Relaxed structures: I41/amd TiO2(112) on P-4m2 Ga2AsP(112) [zincblende (110)]

3 cells of TiO2(112) on 2 of Ga2AsP(112), with [11-1] along [1-10]; the film is strained by +1.3% and −2.3% in the plane and +0.9% along its normal. The learned potential PET-MAD placed the film on the substrate, for up to three pairs of terminations. DFT then relaxed up to 6 Å on each side of the interface, with the rest of the substrate held and the rest of the film rigid, and the same atoms of each slab alone.

The strained slab of I41/amd TiO2(112) alone (96 O and 48 Ti atoms), relaxed in r2SCAN+rVV10:
144
Lattice="5.5327 0 0 0 15.6892 0 0 0 32" pbc="T T F"
O 0.918 4.103 6.848
O 0.918 9.334 6.848
O 0.917 14.563 6.848
O 3.682 0.061 6.851
O 3.683 5.291 6.851
O 3.683 10.521 6.851
Ti 2.442 4.248 7.815
Ti 5.208 5.142 7.815
Ti 2.442 9.477 7.815
Ti 5.208 10.372 7.815
Ti 2.441 14.707 7.815
Ti 5.207 15.601 7.815
O 1.584 0.187 8.825
O 4.35 3.966 8.819
O 1.583 5.418 8.824
O 4.351 9.196 8.819
O 1.583 10.647 8.825
O 4.351 14.426 8.82
O 4.997 1.408 9.115
O 2.229 2.75 9.114
O 4.997 6.637 9.115
O 2.23 7.98 9.114
O 4.997 11.867 9.115
O 2.23 13.209 9.114
Ti 1.134 1.494 10.135
Ti 3.899 2.664 10.134
Ti 1.133 6.724 10.135
Ti 3.899 7.894 10.134
Ti 1.134 11.953 10.135
Ti 3.899 13.124 10.134
O 2.89 1.414 11.104
O 0.122 2.742 11.106
O 2.89 6.644 11.104
O 0.122 7.972 11.106
O 2.89 11.873 11.104
O 0.123 13.202 11.106
O 0.822 0.141 11.503
O 3.591 4.021 11.497
O 0.822 5.371 11.503
O 3.591 9.251 11.497
O 0.822 10.601 11.503
O 3.591 14.48 11.497
Ti 2.553 0.115 12.47
Ti 5.32 4.042 12.47
Ti 2.553 5.344 12.47
Ti 5.32 9.272 12.47
Ti 2.553 10.574 12.47
Ti 5.32 14.501 12.47
O 1.526 4.034 13.441
O 1.526 9.264 13.441
O 1.526 14.493 13.441
O 4.286 0.111 13.451
O 4.286 5.341 13.451
O 4.286 10.57 13.451
O 2.257 1.433 13.843
O 2.257 6.663 13.843
O 2.257 11.892 13.843
O 5.017 2.739 13.854
O 5.017 7.968 13.854
O 5.017 13.198 13.854
Ti 3.99 1.427 14.824
Ti 1.223 2.73 14.824
Ti 3.99 6.657 14.824
Ti 1.223 7.959 14.824
Ti 3.99 11.886 14.824
Ti 1.223 13.189 14.824
O 0.196 1.419 15.794
O 2.956 2.726 15.805
O 0.196 6.649 15.794
O 2.956 7.956 15.805
O 0.196 11.878 15.794
O 2.956 13.185 15.805
O 3.687 0.124 16.208
O 0.927 4.048 16.196
O 3.687 5.353 16.208
O 0.927 9.277 16.196
O 3.687 10.583 16.208
O 0.927 14.507 16.196
Ti 5.426 0.115 17.177
Ti 2.66 4.042 17.177
Ti 5.426 5.344 17.177
Ti 2.66 9.272 17.177
Ti 5.426 10.574 17.177
Ti 2.66 14.501 17.177
O 4.398 4.034 18.148
O 4.398 9.264 18.148
O 4.398 14.493 18.148
O 1.626 0.111 18.158
O 1.626 5.341 18.158
O 1.626 10.57 18.158
O 5.13 1.433 18.549
O 5.13 6.663 18.549
O 5.13 11.892 18.549
O 2.357 2.739 18.561
O 2.357 7.968 18.561
O 2.357 13.198 18.561
Ti 1.33 1.427 19.531
Ti 4.096 2.73 19.531
Ti 1.33 6.657 19.531
Ti 4.096 7.959 19.531
Ti 1.33 11.886 19.531
Ti 4.096 13.189 19.531
O 3.055 1.399 20.492
O 0.285 2.757 20.497
O 3.055 6.628 20.492
O 0.285 7.987 20.497
O 3.055 11.858 20.492
O 0.285 13.217 20.497
O 0.984 0.139 20.898
O 3.752 4.024 20.894
O 0.984 5.368 20.898
O 3.752 9.253 20.894
O 0.984 10.598 20.898
O 3.752 14.483 20.894
Ti 2.731 0.032 21.861
Ti 5.498 4.125 21.861
Ti 2.731 5.262 21.861
Ti 5.498 9.355 21.861
Ti 2.731 10.492 21.861
Ti 5.498 14.584 21.861
O 4.417 0.151 22.867
O 1.651 4.006 22.867
O 4.417 5.38 22.867
O 1.651 9.236 22.867
O 4.417 10.61 22.867
O 1.651 14.466 22.867
O 2.298 1.332 23.188
O 5.065 2.826 23.189
O 2.298 6.562 23.188
O 5.065 8.056 23.189
O 2.298 11.791 23.188
O 5.065 13.286 23.189
Ti 4.193 1.646 24.173
Ti 1.427 2.513 24.173
Ti 4.193 6.876 24.173
Ti 1.427 7.742 24.173
Ti 4.193 12.105 24.173
Ti 1.427 12.972 24.173
O 0.18 1.476 25.149
O 2.949 2.687 25.147
O 0.18 6.706 25.149
O 2.949 7.916 25.147
O 0.18 11.935 25.149
O 2.949 13.146 25.147
